Relaxed structures from a DFT study of In on Si's site next to interstitial C in Si (Fd-3m)

They can include metastable forms, forms that only their symmetry keeps from distorting, and reference structures, such as a clean host or a free molecule. Many lattices were held, and may come from another functional. Learned potentials proposed many of the starting structures, and made any amorphous part.

A supercell with the defect (1 C, 1 In and 215 Si atoms, charge -1), relaxed in r2SCAN:
217
Lattice="16.3327 0 0 0 0 16.3327 0 -16.3327 0" pbc="T T T"
Si 0.676 -15.66 0.693
Si 6.143 -15.656 0.699
Si 11.57 -15.654 0.682
Si 3.41 -12.926 0.693
Si 8.879 -12.922 0.694
Si 14.289 -12.931 0.682
Si 0.681 -10.206 0.682
Si 6.139 -10.176 0.701
Si 11.569 -10.206 0.672
Si 3.404 -7.489 0.68
Si 8.848 -7.483 0.68
Si 14.289 -7.487 0.672
Si 0.671 -4.798 0.694
Si 6.126 -4.769 0.678
Si 11.565 -4.765 0.681
Si 3.406 -2.06 0.699
Si 14.26 -2.057 0.698
Si 8.851 -2.044 0.678
Si 4.772 -14.29 2.045
Si 10.215 -14.29 2.038
Si 15.649 -14.291 2.043
Si 2.042 -11.565 2.043
Si 7.504 -11.557 2.037
Si 12.923 -11.567 2.034
Si 4.772 -8.822 2.044
Si 10.21 -8.846 2.039
Si 15.651 -8.84 2.035
Si 2.042 -6.134 2.036
Si 7.487 -6.123 2.043
Si 12.929 -6.126 2.039
Si 10.207 -3.404 2.044
Si 15.64 -3.421 2.035
Si 2.041 -0.689 2.045
Si 12.908 -0.691 2.042
Si 4.77 -3.416 2.05
Si 7.5 -0.686 2.051
Si 3.401 -15.651 3.398
Si 8.864 -15.651 3.399
Si 14.264 -15.655 3.379
Si 0.677 -12.927 3.401
Si 6.14 -12.919 3.387
Si 11.548 -12.924 3.387
Si 3.405 -10.182 3.38
Si 8.85 -10.201 3.41
Si 14.282 -10.2 3.386
Si 0.674 -7.466 3.387
Si 6.126 -7.476 3.413
Si 11.567 -7.484 3.402
Si 3.4 -4.783 3.396
Si 8.844 -4.762 3.405
Si 14.283 -4.767 3.41
Si 0.668 -2.058 3.385
Si 6.131 -2.048 3.403
Si 11.561 -2.043 3.411
Si 7.505 -14.283 4.741
Si 12.889 -14.293 4.723
Si 15.639 -11.555 4.738
Si 4.776 -11.538 4.718
Si 2.044 -8.807 4.724
Si 2.033 -3.423 4.737
Si 4.766 -0.683 4.747
Si 15.621 -0.692 4.718
Si 2.041 -14.29 4.756
Si 10.206 -11.565 4.768
Si 7.487 -8.84 4.77
Si 12.928 -8.845 4.761
Si 4.763 -6.127 4.771
Si 10.206 -6.122 4.764
Si 15.649 -6.122 4.768
Si 7.486 -3.403 4.772
Si 12.923 -3.403 4.77
Si 10.212 -0.68 4.771
Si 14.225 -12.917 6.049
Si 0.666 -10.143 6.048
Si 0.626 -15.666 6.063
Si 6.15 -15.654 6.081
Si 11.572 -15.651 6.133
Si 3.416 -12.878 6.064
Si 8.847 -12.93 6.129
Si 6.124 -10.207 6.124
Si 11.566 -10.201 6.128
Si 3.401 -7.489 6.132
Si 8.844 -7.477 6.131
Si 14.284 -7.484 6.127
Si 0.68 -4.764 6.129
Si 6.118 -4.765 6.127
Si 11.559 -4.762 6.131
Si 3.401 -2.07 6.079
Si 8.849 -2.035 6.125
Si 14.289 -2.041 6.124
Si 15.569 -14.274 7.373
Si 4.821 -14.233 7.386
Si 2.027 -11.481 7.372
Si 1.985 -0.734 7.382
Si 10.206 -14.292 7.494
Si 7.482 -11.57 7.491
Si 12.928 -11.569 7.475
Si 4.759 -8.861 7.497
Si 10.205 -8.841 7.486
Si 15.653 -8.845 7.474
Si 2.043 -6.123 7.493
Si 7.481 -6.117 7.492
Si 12.924 -6.122 7.485
Si 4.758 -3.399 7.472
Si 10.201 -3.397 7.491
Si 15.654 -3.397 7.491
Si 7.483 -0.677 7.473
Si 12.946 -0.675 7.498
Si 3.062 -15.309 8.449
Si 0.676 -12.92 8.588
Si 14.319 -15.631 8.842
Si 11.576 -12.929 8.847
Si 3.382 -10.234 8.841
Si 8.85 -10.206 8.848
Si 14.329 -10.247 8.838
Si 0.679 -7.493 8.847
Si 6.122 -7.488 8.849
Si 11.57 -7.487 8.848
Si 14.289 -4.767 8.847
Si 6.048 -1.966 8.801
Si 11.571 -2.038 8.849
Si 8.835 -15.649 8.855
Si 6.128 -12.94 8.856
Si 3.399 -4.753 8.854
Si 8.815 -4.733 8.859
Si 0.692 -2.043 8.854
C 1.874 -14.138 9.08
Si 7.518 -14.258 10.235
Si 12.942 -14.294 10.205
Si 4.742 -11.605 10.211
Si 10.232 -11.551 10.208
Si 15.732 -11.647 10.153
Si 2.045 -8.857 10.205
Si 7.482 -8.853 10.21
Si 12.952 -8.868 10.189
Si 4.762 -6.122 10.207
Si 10.197 -6.113 10.201
Si 15.634 -6.148 10.207
Si 2.009 -3.434 10.234
Si 12.935 -3.399 10.21
Si 7.422 -3.339 10.184
Si 10.205 -0.678 10.208
Si 15.689 -0.661 10.213
In 4.499 -0.413 10.25
Si 2.352 -14.616 10.704
Si 11.574 -15.652 11.566
Si 14.338 -12.954 11.551
Si 8.88 -12.902 11.569
Si 0.705 -10.255 11.552
Si 6.114 -10.228 11.562
Si 11.598 -10.208 11.564
Si 3.403 -7.491 11.566
Si 8.848 -7.487 11.566
Si 14.291 -7.515 11.563
Si 0.652 -4.796 11.569
Si 11.569 -4.766 11.566
Si 6.116 -4.747 11.563
Si 8.828 -2.032 11.563
Si 14.309 -2.033 11.562
Si 6.207 -15.534 11.684
Si 3.288 -2.126 11.683
Si 0.682 -15.807 11.77
Si 3.549 -12.935 11.763
Si 10.217 -14.29 12.93
Si 7.494 -11.567 12.936
Si 12.964 -11.586 12.911
Si 4.766 -8.852 12.926
Si 15.67 -8.88 12.911
Si 10.223 -8.847 12.919
Si 2.041 -6.132 12.929
Si 7.485 -6.116 12.917
Si 12.931 -6.14 12.918
Si 10.198 -3.401 12.916
Si 15.65 -3.411 12.937
Si 12.936 -0.683 12.926
Si 15.663 -14.305 12.971
Si 2.056 -11.581 12.969
Si 4.749 -3.423 12.954
Si 7.507 -0.664 12.955
Si 4.89 -14.26 13.115
Si 2.014 -0.81 13.116
Si 3.423 -15.674 14.337
Si 8.871 -15.654 14.311
Si 14.284 -15.664 14.31
Si 0.691 -12.941 14.321
Si 11.588 -12.932 14.28
Si 3.414 -10.203 14.308
Si 8.857 -10.201 14.282
Si 14.3 -10.217 14.285
Si 0.682 -7.505 14.278
Si 6.128 -7.486 14.282
Si 11.57 -7.487 14.288
Si 3.404 -4.788 14.31
Si 8.846 -4.764 14.287
Si 14.283 -4.776 14.282
Si 6.124 -2.04 14.29
Si 11.567 -2.046 14.281
Si 6.196 -12.879 14.412
Si 0.631 -2.117 14.412
Si 10.221 -11.568 15.637
Si 12.934 -8.851 15.642
Si 7.495 -8.839 15.644
Si 10.208 -6.124 15.649
Si 15.652 -6.139 15.636
Si 7.486 -3.402 15.649
Si 12.922 -3.412 15.643
Si 2.054 -14.303 15.675
Si 7.534 -14.293 15.699
Si 12.929 -14.293 15.657
Si 15.654 -11.57 15.659
Si 4.776 -11.535 15.697
Si 2.045 -8.847 15.655
Si 4.767 -6.14 15.656
Si 2.044 -3.452 15.7
Si 4.781 -0.696 15.686
Si 10.224 -0.684 15.657
Si 15.621 -0.695 15.696
